Relaxed structures from a DFT study of interstitial C near the interface of SiO2 on the polar faces of 4H-SiC

They can include metastable forms and reference structures, such as a clean host or a free molecule. Learned potentials proposed many of the starting structures, and made any amorphous part.

A periodic cell (C92H8O63Si120), relaxed in r2SCAN:
283
Lattice="11.0972 0 0 -0.4268 11.089 0 -0.8096 0.6209 25.9901" pbc="T T T"
C 4.05 4.589 0.508
C 3.164 7.609 0.609
C 8.326 8.976 0.605
C 4.936 1.611 0.677
C 0.927 5.311 0.737
C 9.197 5.987 0.736
C 6.135 6.817 0.723
C 10.867 0.15 0.791
C 7.966 1.012 0.751
C 1.885 2.377 0.775
C 7.029 3.866 0.821
C 0.189 8.276 0.804
C 5.318 9.784 0.753
C 2.317 10.552 0.76
C 9.993 3.054 0.87
Si 2.735 5.832 1.137
Si 7.069 10.269 1.209
Si 3.626 2.871 1.254
Si 5.721 5.097 1.317
Si 7.879 7.271 1.26
Si 4.878 8.059 1.329
Si 1.898 8.808 1.341
Si 9.988 9.506 1.34
Si 1.467 0.66 1.402
Si 6.599 2.143 1.376
Si 0.6 3.572 1.398
Si 4.046 11.012 1.36
Si 9.632 1.354 1.531
Si 8.724 4.308 1.456
Si -0.25 6.577 1.455
C 2.74 5.826 3.108
C 3.621 2.88 3.177
C 5.719 5.09 3.211
C 7.882 7.297 3.183
C 4.872 8.056 3.211
C 1.906 8.792 3.228
C 10.001 9.514 3.238
C 7.046 10.283 3.157
C 4.04 11.012 3.239
C 1.476 0.659 3.276
C 6.597 2.13 3.256
C 0.62 3.604 3.274
C 8.726 4.343 3.305
C -0.241 6.568 3.297
C 9.6 1.376 3.358
Si 2.342 4.112 3.826
Si 4.44 6.325 3.818
Si 1.49 7.06 3.843
Si 6.6 8.547 3.806
Si 6.181 0.399 3.852
Si 3.193 1.16 3.865
Si 0.213 1.885 3.931
Si 8.296 2.615 3.914
Si 5.31 3.367 3.857
Si 10.441 4.836 3.906
Si 7.432 5.591 3.858
Si 9.568 7.801 3.878
Si 3.608 9.289 3.865
Si 0.617 10.014 3.876
Si 8.727 10.732 3.892
C 6.175 0.398 5.75
C 2.345 4.115 5.738
C 4.449 6.331 5.725
C 1.491 7.061 5.742
C 6.592 8.55 5.719
C 3.19 1.159 5.765
C 0.204 1.888 5.803
C 8.297 2.62 5.787
C 5.315 3.367 5.754
C 10.443 4.84 5.78
C 7.439 5.591 5.75
C 9.579 7.8 5.765
C 3.607 9.29 5.759
C 0.621 10.017 5.772
C 8.725 10.741 5.777
Si 1.484 0.656 6.405
Si 9.58 1.382 6.391
Si 6.586 2.121 6.383
Si 3.615 2.881 6.392
Si 0.641 3.62 6.388
Si 8.725 4.354 6.379
Si 5.728 5.101 6.363
Si 2.761 5.834 6.383
Si -0.219 6.572 6.371
Si 7.863 7.32 6.364
Si 4.887 8.055 6.364
Si 1.907 8.786 6.387
Si 10.01 9.521 6.399
Si 7.018 10.261 6.391
Si 4.042 11.011 6.39
C 5.727 5.105 8.247
C -0.212 6.578 8.249
C 7.864 7.327 8.241
C 1.481 0.662 8.295
C 9.579 1.383 8.263
C 6.582 2.117 8.266
C 3.615 2.879 8.29
C 0.645 3.623 8.265
C 8.731 4.353 8.256
C 2.759 5.836 8.281
C 4.89 8.056 8.263
C 1.908 8.789 8.279
C 10.013 9.528 8.284
C 7.017 10.27 8.286
C 4.038 11.012 8.288
Si 6.993 3.851 8.843
Si 9.163 6.11 8.833
Si 7.875 0.909 8.919
Si 4.884 1.645 8.943
Si 1.911 2.395 8.928
Si 10.039 3.1 8.856
Si 4.034 4.604 8.921
Si 1.053 5.343 8.914
Si 6.167 6.825 8.892
Si 3.191 7.56 8.917
Si 0.2 8.296 8.906
Si 8.299 9.039 8.908
Si 5.312 9.776 8.922
Si 2.334 10.515 8.916
Si -0.662 11.259 8.912
C 10.052 3.092 10.718
C 6.986 3.845 10.695
C 9.164 6.117 10.684
C 7.879 0.917 10.83
C 1.909 2.407 10.833
C 4.04 4.609 10.827
C 1.053 5.342 10.825
C 6.17 6.827 10.791
C 3.196 7.565 10.825
C 0.196 8.293 10.798
C 8.299 9.041 10.804
C 5.314 9.779 10.827
C 2.33 10.52 10.805
C -0.666 11.27 10.804
C 4.882 1.647 10.871
Si 8.733 4.352 11.112
Si 1.475 0.672 11.41
Si 5.773 5.09 11.398
Si -0.256 6.56 11.408
Si 7.885 7.297 11.4
Si 1.9 8.797 11.425
Si 10.016 9.539 11.407
Si 7.024 10.274 11.447
Si 9.588 1.421 11.458
Si 6.607 2.16 11.457
Si 3.603 2.901 11.501
Si 0.606 3.621 11.46
Si 2.766 5.842 11.461
Si 4.905 8.057 11.468
Si 4.026 10.993 11.479
C 8.74 4.338 12.837
C 1.48 0.678 13.265
C 5.817 5.08 13.28
C -0.283 6.534 13.314
C 7.904 7.27 13.299
C 1.882 8.797 13.301
C 10.02 9.557 13.279
C 7.025 10.276 13.336
C 9.586 1.451 13.437
C 6.622 2.174 13.393
C 0.567 3.629 13.412
C 2.784 5.859 13.368
C 4.923 8.053 13.412
C 4.025 10.979 13.399
C 3.586 2.925 13.462
Si 7.638 5.437 13.813
Si 3.171 1.151 13.948
Si 8.358 2.877 13.894
Si 10.197 4.793 13.864
Si 4.554 6.299 13.93
Si 1.424 7.074 13.909
Si 9.599 7.815 13.867
Si 0.623 10.047 13.891
Si 8.733 10.776 13.944
Si 6.173 0.423 13.969
Si 0.228 1.878 13.987
Si 5.35 3.413 13.97
Si 6.664 8.526 13.976
Si 3.562 9.216 14.036
Si 2.247 4.197 14.051
C 8.722 4.405 15.162
H 1.268 7.153 15.356
O 9.538 7.95 15.501
O 0.682 10.228 15.537
O 6.067 0.411 15.585
O 2.975 1.045 15.578
O 0.437 1.679 15.647
O 5.511 3.627 15.604
O 4.783 6.166 15.563
O 6.986 8.566 15.613
O 8.735 10.521 15.579
O 1.984 4.489 15.669
O 3.345 8.94 15.656
Si 1.548 0.572 16.198
H 8.702 4.445 16.248
Si 8.483 9.011 16.15
Si 5.177 4.915 16.527
Si 6.214 0.75 17.143
H 10.395 1.769 17.074
Si 2.39 5.137 17.109
O 2.447 6.754 17.114
Si 3.096 8.247 17.116
O 7.445 1.78 17.313
O 3.869 4.563 17.413
O 4.873 1.482 17.7
O 6.258 5.293 17.664
O 8.739 8.965 17.722
O 1.695 0.471 17.792
O 4.558 8.174 17.798
O 10.017 1.554 17.939
O 6.057 10.421 17.895
O 2.102 9.129 18.045
O 1.49 4.592 18.342
Si 8.602 2.158 18.377
O 8.694 3.783 18.509
O 8.919 6.489 18.718
Si 5.566 9.08 18.667
Si 1.471 10.365 18.882
Si 8.395 8.005 18.972
Si 4.526 2.22 19.104
O 6.786 8.117 19.123
O 2.955 2.574 19.234
Si 5.847 5.046 19.255
O 5.443 3.494 19.408
Si 8.663 5.076 19.484
O -0.002 10.105 19.482
Si 1.856 3.672 19.643
H 4.802 5.951 19.723
O 8.171 1.456 19.772
O 4.794 9.552 19.991
O 7.191 5.23 20.142
O 4.948 1.156 20.23
O 0.484 2.99 20.181
O 2.445 10.689 20.152
O 9.125 8.579 20.293
O 9.754 4.857 20.649
Si 3.999 10.785 20.648
Si -0.954 9.758 20.732
O 2.45 4.558 20.894
Si 8.643 1.155 21.284
Si -0.553 3.593 21.29
O 9.255 10.984 21.298
O 1.205 6.68 21.671
O 9.497 2.463 21.759
O 0.064 9.167 21.87
O 7.297 0.915 22.172
Si 1.666 5.188 22.172
O 4.403 10.729 22.205
O 0.373 4.236 22.471
Si 0.435 7.774 22.553
O 10.081 6.993 22.886
Si 5.623 11.401 23.057
O 2.497 5.384 23.544
C 9.22 7.397 23.771
O 8.908 8.605 23.794
O 5.303 1.361 24.03
O 1.203 7.904 23.959
O 6.197 10.268 24.023
O 4.215 3.624 24.224
O 5.018 5.948 24.317
O 3.949 8.2 24.267
O 2.319 10.116 24.323
O -0.031 11.385 24.344
O 2.663 1.579 24.376
O 9.83 2.315 24.403
O 8.445 4.672 24.395
O 6.72 7.991 24.405
O 8.531 10.839 24.372
Si 3.676 5.074 24.621
Si 7.508 9.527 24.67
Si 4.132 2.138 24.794
Si 2.457 8.572 24.761
Si 10.048 0.769 24.917
Si 5.28 7.453 24.855
Si 1.475 11.348 24.908
Si 8.716 3.227 25.147
Si 9.044 6.045 25.087
O -0.398 5.882 25.336
O 7.451 2.148 25.362
H 4.472 10.405 25.648
H 0.996 3.008 25.669
H 6.259 4.484 25.718
H -0.618 8.857 25.699

A periodic cell (C92H8O63Si120, charge -2), relaxed in r2SCAN:
283
Lattice="11.0972 0 0 -0.4268 11.089 0 -0.8096 0.6209 25.9901" pbc="T T T"
C 4.049 4.582 0.513
C 3.16 7.601 0.621
C 8.329 8.98 0.586
C 7.973 1.012 0.743
C 4.937 1.608 0.678
C 0.93 5.287 0.734
C 9.202 5.981 0.723
C 6.128 6.812 0.726
C 5.32 9.778 0.748
C 10.87 0.15 0.799
C 1.886 2.373 0.786
C 7.032 3.863 0.816
C 0.19 8.281 0.798
C 2.319 10.547 0.762
C 9.996 3.048 0.9
Si 2.726 5.821 1.135
Si 7.896 7.265 1.23
Si 7.08 10.262 1.186
Si 3.625 2.866 1.256
Si 5.726 5.093 1.312
Si 4.877 8.052 1.324
Si 1.89 8.802 1.337
Si 9.987 9.5 1.327
Si 1.467 0.654 1.403
Si 6.607 2.143 1.366
Si 0.598 3.571 1.41
Si 8.732 4.321 1.44
Si -0.257 6.575 1.418
Si 4.047 11.006 1.353
Si 9.634 1.352 1.533
C 2.743 5.817 3.111
C 7.047 10.278 3.148
C 3.624 2.873 3.182
C 5.722 5.083 3.212
C 7.885 7.293 3.175
C 4.875 8.051 3.211
C 1.907 8.785 3.23
C 10.002 9.508 3.236
C 4.043 11.006 3.238
C 1.48 0.651 3.281
C 6.6 2.126 3.252
C 0.624 3.592 3.29
C 8.728 4.339 3.303
C -0.233 6.558 3.284
C 9.601 1.367 3.364
Si 6.187 0.392 3.842
Si 2.342 4.106 3.827
Si 7.438 5.589 3.845
Si 4.443 6.319 3.812
Si 1.489 7.049 3.835
Si 6.607 8.541 3.794
Si 3.195 1.153 3.86
Si 0.214 1.876 3.932
Si 8.301 2.612 3.907
Si 5.314 3.361 3.85
Si 10.445 4.832 3.898
Si 9.573 7.791 3.858
Si 3.61 9.281 3.858
Si 0.616 10.005 3.867
Si 8.728 10.722 3.886
C 6.18 0.392 5.746
C 2.35 4.108 5.742
C 7.443 5.584 5.747
C 4.453 6.324 5.724
C 1.495 7.054 5.741
C 6.597 8.543 5.716
C 3.195 1.151 5.766
C 0.206 1.88 5.808
C 8.3 2.614 5.787
C 5.32 3.36 5.754
C 10.447 4.834 5.779
C 9.585 7.791 5.759
C 3.612 9.284 5.757
C 0.625 10.009 5.772
C 8.728 10.733 5.777
Si 1.487 0.649 6.401
Si 9.581 1.374 6.388
Si 6.592 2.114 6.378
Si 3.619 2.875 6.388
Si 0.644 3.614 6.384
Si 8.729 4.348 6.37
Si 5.733 5.097 6.357
Si 2.764 5.829 6.378
Si -0.215 6.565 6.364
Si 7.868 7.313 6.355
Si 4.892 8.048 6.358
Si 1.912 8.778 6.38
Si 10.012 9.512 6.39
Si 7.021 10.254 6.384
Si 4.047 11.004 6.383
C 5.729 5.101 8.246
C -0.211 6.575 8.249
C 7.866 7.322 8.239
C 1.484 0.657 8.295
C 9.579 1.379 8.265
C 6.583 2.113 8.266
C 3.616 2.875 8.29
C 0.645 3.619 8.266
C 8.732 4.349 8.254
C 2.761 5.833 8.282
C 4.892 8.053 8.263
C 1.911 8.785 8.278
C 10.014 9.524 8.281
C 7.018 10.266 8.285
C 4.041 11.008 8.286
Si 6.995 3.848 8.842
Si 9.164 6.105 8.831
Si 7.876 0.905 8.915
Si 4.884 1.64 8.94
Si 1.913 2.391 8.923
Si 10.038 3.099 8.855
Si 4.036 4.6 8.916
Si 1.054 5.34 8.911
Si 6.168 6.822 8.887
Si 3.193 7.557 8.912
Si 0.201 8.294 8.902
Si 8.3 9.035 8.902
Si 5.314 9.772 8.918
Si 2.336 10.512 8.914
Si -0.661 11.254 8.906
C 10.049 3.093 10.719
C 6.987 3.844 10.698
C 9.162 6.113 10.685
C 7.878 0.917 10.832
C 1.909 2.406 10.829
C 4.038 4.608 10.825
C 1.051 5.341 10.825
C 6.169 6.825 10.79
C 3.195 7.564 10.825
C 0.197 8.292 10.795
C 8.298 9.041 10.801
C 5.312 9.778 10.827
C 2.331 10.518 10.806
C -0.666 11.267 10.8
C 4.881 1.644 10.869
Si 8.732 4.351 11.119
Si 1.474 0.671 11.405
Si 5.773 5.086 11.397
Si -0.26 6.561 11.407
Si 7.887 7.295 11.398
Si 1.899 8.796 11.422
Si 10.016 9.536 11.401
Si 7.023 10.274 11.443
Si 9.59 1.422 11.455
Si 6.604 2.162 11.457
Si 3.605 2.899 11.497
Si 0.603 3.617 11.458
Si 2.764 5.84 11.456
Si 4.905 8.055 11.465
Si 4.025 10.993 11.477
C 8.74 4.337 12.847
C 1.482 0.675 13.262
C 5.816 5.08 13.28
C -0.284 6.534 13.312
C 7.904 7.27 13.298
C 1.882 8.793 13.303
C 10.019 9.558 13.276
C 7.025 10.276 13.336
C 9.587 1.45 13.433
C 6.621 2.174 13.394
C 0.567 3.626 13.409
C 2.783 5.857 13.366
C 4.922 8.052 13.412
C 4.027 10.976 13.402
C 3.584 2.923 13.461
Si 7.636 5.439 13.821
Si 3.171 1.149 13.943
Si 8.358 2.872 13.904
Si 10.201 4.793 13.874
Si 4.553 6.297 13.926
Si 1.422 7.07 13.907
Si 9.598 7.816 13.858
Si 0.622 10.046 13.886
Si 8.733 10.777 13.939
Si 6.175 0.424 13.97
Si 0.228 1.876 13.975
Si 5.348 3.412 13.962
Si 2.245 4.194 14.048
Si 6.664 8.524 13.972
Si 3.562 9.214 14.036
C 8.725 4.404 15.172
H 1.268 7.146 15.355
O 9.537 7.951 15.495
O 0.679 10.227 15.534
O 6.068 0.417 15.589
O 2.973 1.041 15.575
O 0.436 1.678 15.64
O 5.503 3.627 15.601
O 4.77 6.166 15.562
O 6.984 8.568 15.611
O 8.736 10.521 15.575
O 1.991 4.485 15.671
O 3.342 8.942 15.659
Si 8.483 9.011 16.145
Si 1.544 0.572 16.194
H 8.706 4.446 16.258
Si 5.172 4.916 16.523
H 10.382 1.799 17.044
Si 6.202 0.766 17.145
Si 2.388 5.137 17.111
O 2.446 6.756 17.12
Si 3.088 8.253 17.121
O 7.435 1.79 17.327
O 3.868 4.566 17.416
O 4.859 1.511 17.684
O 6.253 5.3 17.658
O 8.735 8.971 17.716
O 1.692 0.474 17.787
O 4.548 8.185 17.807
O 10.015 1.588 17.914
O 6.032 10.438 17.905
O 2.089 9.134 18.047
O 1.484 4.594 18.341
Si 8.602 2.177 18.38
O 8.68 3.804 18.503
O 8.914 6.508 18.726
Si 5.557 9.092 18.679
Si 1.459 10.372 18.889
Si 8.396 8.026 18.982
Si 4.518 2.235 19.099
O 6.784 8.134 19.119
O 2.951 2.594 19.25
Si 5.845 5.056 19.251
O 5.44 3.504 19.405
Si 8.661 5.092 19.491
O -0.009 10.127 19.492
Si 1.847 3.692 19.662
H 4.797 5.96 19.713
O 8.197 1.471 19.774
O 4.785 9.555 20.005
O 7.184 5.243 20.138
O 2.447 10.707 20.142
O 4.956 1.156 20.201
O 0.48 2.999 20.193
O 9.123 8.615 20.286
O 9.755 4.858 20.639
Si 3.996 10.799 20.654
Si -0.942 9.768 20.767
O 2.43 4.596 20.897
Si 8.647 1.167 21.299
Si -0.557 3.608 21.31
O 9.263 11.005 21.307
O 1.19 6.716 21.699
O 9.492 2.478 21.774
O 0.095 9.19 21.876
O 7.276 0.939 22.144
Si 1.647 5.231 22.187
O 4.386 10.77 22.207
O 0.372 4.25 22.477
Si 0.347 7.768 22.602
O 9.996 7.059 22.802
Si 5.63 11.41 23.065
O 2.493 5.394 23.549
C 9.16 7.407 23.837
O 8.884 8.713 23.888
O 5.316 1.373 24.039
O 1.149 7.894 24.002
O 6.203 10.26 23.987
O 4.18 3.614 24.216
O 5.01 5.932 24.324
O 3.907 8.16 24.267
O 2.308 10.097 24.325
O 2.668 1.554 24.372
O 9.88 2.348 24.432
O 8.472 4.669 24.402
O 6.669 8.011 24.413
O 8.466 10.953 24.37
O -0.038 11.38 24.35
Si 3.667 5.071 24.628
Si 7.552 9.515 24.614
Si 4.127 2.132 24.797
Si 2.422 8.548 24.767
Si 10.043 0.789 24.922
Si 5.263 7.447 24.855
Si 1.468 11.33 24.909
Si 9.09 6.101 25.033
Si 8.749 3.255 25.16
O 7.472 2.172 25.367
O -0.37 5.67 25.355
H 4.469 10.391 25.643
H 0.986 3.012 25.682
H 6.271 4.486 25.713
H -0.639 8.841 25.692

A periodic cell (C92H8O63Si120, charge +1, net moment 1 μB), relaxed in HSE06:
283
Lattice="11.0972 0 0 -0.4268 11.089 0 -0.8096 0.6209 25.9901" pbc="T T T"
C 4.04 4.597 0.524
C 3.18 7.639 0.601
C 7.994 1.106 0.742
C 4.959 1.637 0.704
C 0.912 5.374 0.713
C 6.153 6.874 0.685
C 8.312 9.13 0.67
C 10.894 0.231 0.813
C 1.899 2.428 0.789
C 7.031 3.926 0.788
C 0.199 8.359 0.798
C 5.332 9.841 0.781
C 2.342 10.598 0.776
C 9.999 3.146 0.857
C 9.149 6.141 0.928
Si 2.735 5.867 1.147
Si 3.638 2.896 1.29
Si 5.72 5.13 1.312
Si 7.844 7.4 1.323
Si 4.876 8.114 1.326
Si 1.918 8.854 1.346
Si 7.048 10.391 1.282
Si 1.499 0.716 1.432
Si 6.612 2.21 1.386
Si 0.606 3.638 1.397
Si 8.721 4.387 1.418
Si -0.237 6.659 1.434
Si 10.025 9.595 1.386
Si 4.057 11.058 1.4
Si 9.646 1.445 1.539
C 2.741 5.869 3.104
C 3.628 2.919 3.194
C 5.721 5.144 3.197
C 7.865 7.38 3.215
C 4.877 8.101 3.205
C 1.913 8.836 3.229
C 7.043 10.357 3.19
C 1.488 0.708 3.292
C 6.605 2.188 3.257
C 0.624 3.659 3.267
C 8.725 4.408 3.285
C -0.237 6.626 3.287
C 10.008 9.576 3.256
C 4.045 11.058 3.265
C 9.607 1.439 3.359
Si 2.345 4.157 3.834
Si 4.439 6.372 3.821
Si 1.495 7.106 3.847
Si 6.582 8.619 3.837
Si 6.178 0.464 3.88
Si 3.199 1.204 3.892
Si 0.22 1.939 3.939
Si 8.3 2.676 3.916
Si 5.314 3.417 3.865
Si 10.442 4.891 3.899
Si 7.43 5.645 3.858
Si 9.576 7.858 3.888
Si 3.61 9.332 3.878
Si 0.63 10.062 3.893
Si 8.732 10.797 3.912
C 2.344 4.152 5.736
C 7.436 5.634 5.742
C 4.447 6.37 5.719
C 1.49 7.098 5.738
C 6.585 8.597 5.73
C 6.172 0.445 5.761
C 3.189 1.197 5.778
C 0.204 1.929 5.803
C 8.296 2.665 5.783
C 5.314 3.409 5.753
C 10.441 4.881 5.769
C 9.578 7.842 5.764
C 3.607 9.327 5.762
C 0.622 10.056 5.777
C 8.724 10.785 5.782
Si 1.483 0.695 6.415
Si 9.579 1.425 6.395
Si 6.585 2.165 6.391
Si 3.613 2.919 6.399
Si 0.639 3.659 6.389
Si 8.724 4.395 6.378
Si 5.725 5.141 6.365
Si 2.759 5.87 6.386
Si -0.221 6.609 6.371
Si 7.859 7.361 6.366
Si 4.881 8.091 6.375
Si 1.906 8.821 6.394
Si 10.009 9.561 6.405
Si 7.015 10.306 6.404
Si 4.039 11.048 6.404
C 8.725 4.381 8.248
C 5.721 5.134 8.241
C -0.217 6.605 8.241
C 7.857 7.355 8.234
C 1.475 0.69 8.295
C 9.572 1.411 8.259
C 6.576 2.146 8.264
C 3.61 2.906 8.289
C 0.64 3.65 8.258
C 2.755 5.862 8.276
C 4.883 8.082 8.263
C 1.903 8.815 8.277
C 10.007 9.556 8.281
C 7.011 10.299 8.287
C 4.032 11.038 8.29
Si 6.985 3.877 8.839
Si 9.158 6.136 8.826
Si 7.87 0.936 8.922
Si 4.878 1.669 8.947
Si 1.905 2.421 8.929
Si 10.035 3.126 8.852
Si 4.029 4.628 8.921
Si 1.048 5.367 8.912
Si 6.16 6.85 8.891
Si 3.185 7.583 8.918
Si 0.193 8.32 8.903
Si 8.293 9.065 8.906
Si 5.305 9.8 8.927
Si 2.327 10.54 8.918
Si -0.669 11.285 8.913
C 10.043 3.103 10.707
C 6.974 3.857 10.685
C 9.155 6.131 10.669
C 7.87 0.932 10.826
C 1.899 2.421 10.827
C 4.03 4.62 10.822
C 1.044 5.353 10.815
C 6.159 6.84 10.782
C 3.186 7.577 10.818
C 0.186 8.305 10.788
C 8.288 9.054 10.793
C 5.302 9.792 10.825
C 2.319 10.533 10.8
C -0.678 11.284 10.798
C 4.871 1.659 10.868
Si 8.724 4.364 11.093
Si 1.463 0.685 11.406
Si 5.763 5.102 11.391
Si -0.265 6.57 11.396
Si 7.875 7.307 11.386
Si 1.89 8.807 11.417
Si 10.005 9.551 11.396
Si 7.014 10.286 11.441
Si 9.577 1.433 11.459
Si 6.597 2.171 11.454
Si 3.592 2.91 11.501
Si 0.593 3.63 11.455
Si 2.755 5.852 11.454
Si 4.893 8.066 11.465
Si 4.012 11.004 11.479
C 8.727 4.338 12.814
C 1.464 0.679 13.259
C 5.807 5.08 13.269
C -0.295 6.531 13.291
C 7.892 7.268 13.276
C 1.869 8.795 13.287
C 10.005 9.557 13.262
C 7.011 10.275 13.325
C 9.568 1.449 13.433
C 6.609 2.173 13.384
C 0.549 3.625 13.401
C 2.771 5.857 13.356
C 4.909 8.05 13.402
C 4.005 10.976 13.396
C 3.569 2.922 13.456
Si 10.182 4.792 13.842
Si 7.628 5.436 13.791
Si 9.587 7.811 13.84
Si 8.344 2.881 13.875
Si 4.541 6.293 13.922
Si 1.409 7.071 13.891
Si 0.608 10.043 13.872
Si 8.717 10.767 13.938
Si 6.155 0.418 13.957
Si 3.149 1.146 13.955
Si 0.21 1.872 13.988
Si 5.336 3.41 13.956
Si 2.228 4.192 14.036
Si 6.653 8.52 13.954
Si 3.545 9.206 14.032
C 8.709 4.406 15.131
H 1.247 7.144 15.338
O 9.531 7.928 15.47
O 0.66 10.204 15.514
O 6.035 0.384 15.57
O 2.936 1.026 15.583
O 0.408 1.649 15.646
O 5.493 3.612 15.587
O 1.953 4.464 15.65
O 4.762 6.143 15.552
O 6.976 8.538 15.584
O 3.321 8.898 15.647
O 8.719 10.485 15.569
Si 8.47 8.971 16.127
Si 1.512 0.535 16.2
H 8.693 4.444 16.216
Si 5.143 4.889 16.514
Si 6.179 0.663 17.136
H 10.355 1.706 17.075
Si 2.355 5.092 17.095
O 2.399 6.706 17.093
Si 3.05 8.195 17.098
O 7.406 1.683 17.326
O 3.835 4.527 17.391
O 4.844 1.364 17.735
O 6.21 5.241 17.669
O 8.712 8.863 17.698
O 4.493 8.119 17.814
O 1.194 11.464 17.797
O 9.979 1.47 17.932
O 6.03 10.323 17.854
O 2.047 9.058 18.029
O 1.468 4.53 18.33
Si 8.562 2.049 18.382
O 8.62 3.67 18.516
O 8.867 6.368 18.701
Si 5.539 9.003 18.65
Si 8.351 7.89 18.93
Si 1.432 10.274 18.89
Si 4.482 2.134 19.112
O 6.746 8.02 19.084
O 2.906 2.475 19.19
Si 5.781 4.972 19.247
O 5.38 3.42 19.395
Si 8.589 4.968 19.478
Si 1.812 3.571 19.605
O 0.008 9.97 19.579
H 4.737 5.87 19.731
O 8.157 1.317 19.775
O 4.825 9.511 19.998
O 0.427 2.897 20.118
O 7.123 5.145 20.14
O 2.442 10.589 20.14
O 4.884 1.108 20.288
O 9.072 8.442 20.259
Si 3.982 10.708 20.649
O 9.657 4.707 20.655
Si -0.995 9.569 20.77
O 2.411 4.398 20.893
Si -0.612 3.449 21.243
Si 8.633 0.991 21.274
O 9.209 10.803 21.326
O 1.223 6.523 21.718
O 9.493 2.286 21.761
O -0.101 8.904 21.964
O 7.286 0.755 22.183
Si 1.611 5.005 22.16
O 4.391 10.618 22.223
O 0.303 4.076 22.432
Si 0.365 7.527 22.642
O 10.12 6.678 23.028
Si 5.615 11.262 23.056
O 2.356 5.078 23.597
O 1.3 7.799 23.946
O 6.254 10.063 24.008
O 5.369 1.205 24.112
O 8.608 4.653 24.226
O 4.768 5.941 24.248
O 4.335 3.573 24.273
Si 9.461 6.033 24.335
O 6.799 7.215 24.274
O 4.034 8.305 24.273
O 2.289 10.099 24.316
O 8.609 11.077 24.321
O 2.748 1.563 24.379
C 8.053 7.384 24.405
O 8.507 8.572 24.354
O 0.029 11.45 24.361
O 9.965 2.444 24.455
Si 3.573 4.94 24.639
Si 2.48 8.565 24.736
Si 4.215 2.085 24.824
Si 7.621 9.95 24.838
Si 5.197 7.346 24.85
Si 1.53 11.363 24.925
Si 10.176 0.925 24.96
Si 8.779 3.302 25.138
O -0.346 5.974 25.325
O 7.515 2.212 25.36
H 1.033 3.045 25.684
H 6.243 4.514 25.684
H -0.614 8.944 25.694
H 4.485 10.473 25.678
